Relaxed structures from a DFT study of an adlayer of CHC on Al-terminated θ-CuAl2(001)

They can include metastable forms and reference structures, such as a clean host or a free molecule. Learned potentials proposed many of the starting structures, and made any amorphous part.

A slab (Al64C34Cu24H17), relaxed in rev-vdW-DF2 with the first 48 atoms held:
139
Lattice="12.0884 0 0 0 12.0884 0 0 0 25" pbc="T T F"
Al 3.979 0.957 6
Al 10.023 0.957 6
Al 0.957 2.065 6
Al 7.001 2.065 6
Al 5.088 3.979 6
Al 11.132 3.979 6
Al 2.065 5.088 6
Al 8.11 5.088 6
Al 3.979 7.001 6
Al 10.023 7.001 6
Al 0.957 8.11 6
Al 7.001 8.11 6
Al 5.088 10.023 6
Al 11.132 10.023 6
Al 2.065 11.132 6
Al 8.11 11.132 6
Cu 0 0 7.218
Cu 6.044 0 7.218
Cu 3.022 3.022 7.218
Cu 9.066 3.022 7.218
Cu 0 6.044 7.218
Cu 6.044 6.044 7.218
Cu 3.022 9.066 7.218
Cu 9.066 9.066 7.218
Al 2.065 0.957 8.435
Al 8.11 0.957 8.435
Al 5.088 2.065 8.435
Al 11.132 2.065 8.435
Al 0.957 3.979 8.435
Al 7.001 3.979 8.435
Al 3.979 5.088 8.435
Al 10.023 5.088 8.435
Al 2.065 7.001 8.435
Al 8.11 7.001 8.435
Al 5.088 8.11 8.435
Al 11.132 8.11 8.435
Al 0.957 10.023 8.435
Al 7.001 10.023 8.435
Al 3.979 11.132 8.435
Al 10.023 11.132 8.435
Cu 0 0 9.653
Cu 6.044 0 9.653
Cu 3.022 3.022 9.653
Cu 9.066 3.022 9.653
Cu 0 6.044 9.653
Cu 6.044 6.044 9.653
Cu 3.022 9.066 9.653
Cu 9.066 9.066 9.653
Al 9.987 0.865 10.744
Al 6.994 1.988 10.708
Al 5.196 4.006 10.656
Al 8.271 5.166 10.75
Al 11.147 3.986 10.829
Al 0.994 8.047 10.828
Al 6.914 8.196 10.847
Al 11.164 9.934 10.837
Al 8.053 11.122 10.826
Al 3.965 0.976 10.947
Al 1.019 2.003 10.888
Al 4.05 7.077 10.867
Al 10.097 7.099 10.866
Al 4.88 10.165 10.871
Al 2.002 11.099 10.928
Al 2.275 4.975 11.137
Cu 9.091 2.909 11.892
Cu 0.031 6.001 12.046
Cu 6.292 5.991 12.064
Cu 2.913 8.992 12.133
Cu 9.085 9.119 12.083
Cu 6.03 0.07 12.223
Cu 11.912 11.89 12.212
Cu 3.601 3.118 12.292
C 0.372 1.702 12.778
Al 6.922 3.674 12.768
C 6.574 7.909 12.86
C 10.781 10.151 12.852
C 4.438 1.292 12.963
C 2.924 4.855 13.13
Al 2.038 6.778 13.244
Al 6.899 10.027 13.159
Al 10.178 5.045 13.347
Al 9.398 11.421 13.483
Al 1.829 0.367 13.648
Al 10.614 2.08 13.617
Al 8.186 6.887 13.589
Al 4.26 10.343 13.728
C 3.792 0.297 13.831
C 8.534 2.815 13.783
Al 1.208 9.549 13.771
Al 7.513 1.134 13.924
C 5.754 8.486 13.942
C 11.923 5.997 14.023
C 11.324 9.355 13.958
C 0.909 2.156 14.065
C 3.656 5.763 14.162
Al 5.547 5.131 14.29
Al 1.772 3.854 14.404
Al 4.91 2.539 14.505
C 9.551 3.579 14.53
Al 10.726 7.547 14.535
C 8.106 10.238 14.735
H 3.935 0.42 14.935
Al 4.123 7.706 14.881
H 6.297 8.58 14.91
H 11.203 9.869 14.948
C 10.374 0.641 14.963
H 0.322 1.882 14.978
C 0.374 5.16 14.972
C 1.799 7.835 14.989
C 1.411 11.003 15.124
H 3.262 5.562 15.187
C 7.356 6.043 15.2
H 9.488 3.646 15.631
C 6.148 1.479 15.658
C 4.267 10.033 15.691
C 3.405 2.999 15.765
C 8.574 9.868 15.821
C 6.83 5.281 16.04
H 12.061 5.254 15.999
C 1.492 11.91 15.958
C 10.494 12.07 16.002
C 1.832 8.197 16.173
C 7.011 0.832 16.255
C 10.513 7.43 16.49
C 2.651 3.537 16.586
H 1.612 0.57 16.72
C 4.404 7.036 16.721
H 8.983 9.429 16.715
H 7.732 0.24 16.79
C 4.595 10.059 16.872
H 10.629 11.494 16.897
H 6.605 4.773 16.963
H 1.877 8.558 17.182
H 2.072 4.016 17.356
C 10.377 7.297 17.7
C 4.442 6.63 17.874
H 4.871 10.029 17.908
H 10.251 7.168 18.757
H 4.507 6.282 18.886

A slab (Al64C34Cu24H17), relaxed in rev-vdW-DF2 with the first 48 atoms held:
139
Lattice="12.0884 0 0 0 12.0884 0 0 0 25" pbc="T T F"
Al 3.979 0.957 6
Al 10.023 0.957 6
Al 0.957 2.065 6
Al 7.001 2.065 6
Al 5.088 3.979 6
Al 11.132 3.979 6
Al 2.065 5.088 6
Al 8.11 5.088 6
Al 3.979 7.001 6
Al 10.023 7.001 6
Al 0.957 8.11 6
Al 7.001 8.11 6
Al 5.088 10.023 6
Al 11.132 10.023 6
Al 2.065 11.132 6
Al 8.11 11.132 6
Cu 0 0 7.218
Cu 6.044 0 7.218
Cu 3.022 3.022 7.218
Cu 9.066 3.022 7.218
Cu 0 6.044 7.218
Cu 6.044 6.044 7.218
Cu 3.022 9.066 7.218
Cu 9.066 9.066 7.218
Al 2.065 0.957 8.435
Al 8.11 0.957 8.435
Al 5.088 2.065 8.435
Al 11.132 2.065 8.435
Al 0.957 3.979 8.435
Al 7.001 3.979 8.435
Al 3.979 5.088 8.435
Al 10.023 5.088 8.435
Al 2.065 7.001 8.435
Al 8.11 7.001 8.435
Al 5.088 8.11 8.435
Al 11.132 8.11 8.435
Al 0.957 10.023 8.435
Al 7.001 10.023 8.435
Al 3.979 11.132 8.435
Al 10.023 11.132 8.435
Cu 0 0 9.653
Cu 6.044 0 9.653
Cu 3.022 3.022 9.653
Cu 9.066 3.022 9.653
Cu 0 6.044 9.653
Cu 6.044 6.044 9.653
Cu 3.022 9.066 9.653
Cu 9.066 9.066 9.653
Al 9.976 0.972 10.688
Al 8.232 5.162 10.724
Al 8.005 11.111 10.71
Al 3.897 0.973 10.791
Al 0.803 2.031 10.811
Al 6.947 2.021 10.809
Al 11.07 4.043 10.838
Al 4.016 7.012 10.814
Al 10.136 7.099 10.813
Al 1.011 8.103 10.848
Al 11.171 9.957 10.771
Al 5.009 10.081 10.809
Al 2.008 11.117 10.824
Al 5.093 4.07 10.936
Al 7.021 8.219 10.88
Al 2.135 4.952 10.987
Cu 8.988 2.981 12.008
Cu 0.166 6.003 12.027
Cu 5.984 12.054 12.008
Cu 3.015 9.086 12.131
Cu 9.096 9.129 12.123
Cu 11.89 0.077 12.166
Cu 6.555 6.166 12.247
Cu 2.544 2.764 12.382
C 10.662 10.499 12.697
C 5.572 4.381 12.893
C 7.303 8.274 12.918
Al 9.182 11.82 12.938
C 1.642 4.618 12.955
Al 10.149 5.551 13.17
Al 4.283 5.811 13.23
Al 5.268 1.795 13.305
Al 5.015 8.41 13.262
Al 3.792 11.427 13.303
Al 10.896 2.087 13.503
C 3.352 1.269 13.631
C 11.81 6.994 13.73
Al 1.553 10.031 13.739
C 11.763 10.541 13.697
Al 1.78 7.293 13.792
Al 10.885 8.698 13.773
C 2.515 5.426 13.869
C 9.177 3.191 13.956
Al 7.525 4.288 13.96
C 6.71 9.149 13.958
C 5.744 3.493 14.089
Al 8.392 7.159 14.122
Al 6.648 11.121 14.139
C 2.465 1.979 14.424
C 10.436 3.972 14.385
Al 0.345 4.366 14.441
H 11.531 11.085 14.62
C 8.321 11.969 14.721
C 4.684 7.187 14.833
H 2.878 2.916 14.856
H 2.648 5.095 14.925
C 12.064 6.262 14.894
H 5.154 3.739 14.992
H 6.771 8.781 15.008
C 4.69 11.179 15.113
C 11.016 1.117 15.264
Al 8.928 1.725 15.281
C 9.454 8.344 15.346
C 1.765 8.929 15.352
H 10.45 4.104 15.492
C 7.612 5.95 15.454
Al 0.887 1.464 15.618
C 9.16 11.59 15.819
H 11.825 6.704 15.877
C 10.453 0.069 16.036
C 4.66 6.724 15.972
C 10.367 8.895 15.981
C 5.362 11.276 16.146
C 0.858 3.579 16.229
C 7.35 4.964 16.154
C 1.879 8.167 16.316
H 11.097 9.337 16.637
H 8.79 10.924 16.609
H 7.173 4.15 16.841
C 1.531 0.197 16.947
H 11 11.78 16.913
H 4.674 6.308 16.96
C 8.275 2.118 17.081
H 5.877 11.395 17.084
H 1.996 7.531 17.172
C 1.084 3.213 17.381
C 1.937 11.47 17.761
C 7.857 2.244 18.223
H 1.277 2.883 18.384
H 2.315 10.744 18.453
H 7.509 2.354 19.231

A slab (Al64C34Cu24H17), relaxed in rev-vdW-DF2 with the first 48 atoms held:
139
Lattice="12.0884 0 0 0 12.0884 0 0 0 25" pbc="T T F"
Al 3.979 0.957 6
Al 10.023 0.957 6
Al 0.957 2.065 6
Al 7.001 2.065 6
Al 5.088 3.979 6
Al 11.132 3.979 6
Al 2.065 5.088 6
Al 8.11 5.088 6
Al 3.979 7.001 6
Al 10.023 7.001 6
Al 0.957 8.11 6
Al 7.001 8.11 6
Al 5.088 10.023 6
Al 11.132 10.023 6
Al 2.065 11.132 6
Al 8.11 11.132 6
Cu 0 0 7.218
Cu 6.044 0 7.218
Cu 3.022 3.022 7.218
Cu 9.066 3.022 7.218
Cu 0 6.044 7.218
Cu 6.044 6.044 7.218
Cu 3.022 9.066 7.218
Cu 9.066 9.066 7.218
Al 2.065 0.957 8.435
Al 8.11 0.957 8.435
Al 5.088 2.065 8.435
Al 11.132 2.065 8.435
Al 0.957 3.979 8.435
Al 7.001 3.979 8.435
Al 3.979 5.088 8.435
Al 10.023 5.088 8.435
Al 2.065 7.001 8.435
Al 8.11 7.001 8.435
Al 5.088 8.11 8.435
Al 11.132 8.11 8.435
Al 0.957 10.023 8.435
Al 7.001 10.023 8.435
Al 3.979 11.132 8.435
Al 10.023 11.132 8.435
Cu 0 0 9.653
Cu 6.044 0 9.653
Cu 3.022 3.022 9.653
Cu 9.066 3.022 9.653
Cu 0 6.044 9.653
Cu 6.044 6.044 9.653
Cu 3.022 9.066 9.653
Cu 9.066 9.066 9.653
Al 2.096 5.193 10.602
Al 9.959 0.878 10.726
Al 8.182 5.093 10.737
Al 7.028 2.031 10.76
Al 11.359 3.834 10.818
Al 5.091 3.963 10.8
Al 10.03 7.006 10.761
Al 11.21 10.035 10.765
Al 7.974 11.012 10.836
Al 4.046 1.183 10.932
Al 4.09 7.166 10.93
Al 1.071 8.024 10.936
Al 6.993 8.059 10.87
Al 5.07 10.071 10.904
Al 2.054 11.283 10.882
Al 0.514 1.501 11.504
Cu 2.276 3.088 11.969
Cu 9.181 3.055 11.974
Cu 11.931 6.097 12.101
Cu 9.015 8.93 12.108
Cu 6.038 0.118 12.208
C 2.385 0.882 12.172
Cu 2.974 9.213 12.155
Cu 6.355 5.942 12.264
C 10.953 10.103 12.724
C 5.153 4.345 12.774
Al 3.414 5.268 12.909
C 7.428 7.705 12.85
Cu 10.632 1.184 13.112
Al 9.386 11.187 13.207
Al 7.986 1.342 13.279
Al 11.153 8.126 13.277
Al 6.86 10.164 13.328
Al 10.239 4.65 13.422
Al 4.041 11.037 13.409
C 2.799 0.507 13.588
C 1.681 4.236 13.602
C 0.253 4.705 13.726
Al 4.513 8.078 13.687
C 6.472 8.276 13.814
C 11.95 10.048 13.843
C 8.646 3.116 13.937
C 5.121 3.385 13.916
Al 1.33 6.356 13.918
Al 4.964 1.436 13.99
Al 6.952 4.134 13.987
Al 8.629 6.582 13.965
Al 1.06 11.743 14.183
Al 1.639 9.16 14.27
H 2.711 1.315 14.353
C 12.003 1.196 14.497
H 2.011 3.646 14.489
H 4.573 3.743 14.82
C 3.921 6.497 14.77
H 11.472 10.144 14.849
C 8.229 10.786 14.814
C 10.105 7.825 14.947
H 6.722 8.216 14.896
C 9.645 3.428 15.103
C 4.543 10.059 15.076
C 7.438 5.758 15.378
C 0.309 2.1 15.474
Al 11.63 3.953 15.477
C 1.207 7.446 15.528
Al 10.304 1.619 15.577
C 3.837 5.825 15.808
C 1.788 10.523 15.795
C 5.154 1.116 15.915
H 9.132 3.937 15.936
C 7.729 10.833 15.941
C 9.48 7.822 16.011
H 1.208 1.871 16.08
C 6.789 4.989 16.103
C 4.707 9.35 16.07
H 3.623 5.234 16.68
C 0.999 7.866 16.664
C 1.62 11.304 16.729
H 6.282 4.377 16.828
H 8.959 7.795 16.948
H 4.815 8.731 16.941
H 7.249 10.963 16.891
C 5.268 1.084 17.133
C 9.876 0.643 17.176
C 11.735 4.811 17.215
H 1.502 11.994 17.544
H 0.8 8.285 17.631
H 5.373 1.031 18.199
C 9.697 0.104 18.257
C 11.795 5.229 18.361
H 9.539 11.718 19.205
H 11.84 5.591 19.369

A slab (Al64Cu24), relaxed in rev-vdW-DF2 with the first 48 atoms held:
88
Lattice="12.0884 0 0 0 12.0884 0 0 0 25" pbc="T T F"
Al 3.979 0.957 6
Al 10.023 0.957 6
Al 0.957 2.065 6
Al 7.001 2.065 6
Al 5.088 3.979 6
Al 11.132 3.979 6
Al 2.065 5.088 6
Al 8.11 5.088 6
Al 3.979 7.001 6
Al 10.023 7.001 6
Al 0.957 8.11 6
Al 7.001 8.11 6
Al 5.088 10.023 6
Al 11.132 10.023 6
Al 2.065 11.132 6
Al 8.11 11.132 6
Cu 0 0 7.218
Cu 6.044 0 7.218
Cu 3.022 3.022 7.218
Cu 9.066 3.022 7.218
Cu 0 6.044 7.218
Cu 6.044 6.044 7.218
Cu 3.022 9.066 7.218
Cu 9.066 9.066 7.218
Al 2.065 0.957 8.435
Al 8.11 0.957 8.435
Al 5.088 2.065 8.435
Al 11.132 2.065 8.435
Al 0.957 3.979 8.435
Al 7.001 3.979 8.435
Al 3.979 5.088 8.435
Al 10.023 5.088 8.435
Al 2.065 7.001 8.435
Al 8.11 7.001 8.435
Al 5.088 8.11 8.435
Al 11.132 8.11 8.435
Al 0.957 10.023 8.435
Al 7.001 10.023 8.435
Al 3.979 11.132 8.435
Al 10.023 11.132 8.435
Cu 0 0 9.653
Cu 6.044 0 9.653
Cu 3.022 3.022 9.653
Cu 9.066 3.022 9.653
Cu 0 6.044 9.653
Cu 6.044 6.044 9.653
Cu 3.022 9.066 9.653
Cu 9.066 9.066 9.653
Al 3.967 0.945 10.816
Al 10.012 0.945 10.815
Al 0.947 2.076 10.816
Al 6.99 2.077 10.815
Al 5.099 3.967 10.816
Al 11.144 3.966 10.815
Al 2.077 5.098 10.815
Al 8.121 5.099 10.815
Al 3.967 6.989 10.815
Al 10.011 6.99 10.815
Al 0.945 8.121 10.815
Al 6.99 8.12 10.816
Al 5.1 10.011 10.815
Al 11.143 10.012 10.816
Al 2.077 11.143 10.816
Al 8.121 11.143 10.816
Cu 0 -0.001 12.124
Cu 6.045 -0.001 12.124
Cu 3.024 3.021 12.125
Cu 9.068 3.022 12.124
Cu 0 6.043 12.124
Cu 6.044 6.044 12.124
Cu 3.023 9.066 12.124
Cu 9.067 9.066 12.124
Al 2.095 0.926 13.101
Al 8.138 0.929 13.101
Al 5.119 2.095 13.101
Al 11.162 2.094 13.101
Al 0.928 3.949 13.101
Al 6.973 3.95 13.1
Al 3.949 5.118 13.101
Al 9.993 5.118 13.1
Al 2.094 6.972 13.101
Al 8.138 6.972 13.102
Al 5.118 8.139 13.101
Al 11.162 8.138 13.101
Al 0.928 9.992 13.101
Al 6.972 9.993 13.101
Al 3.95 11.16 13.1
Al 9.992 11.163 13.101
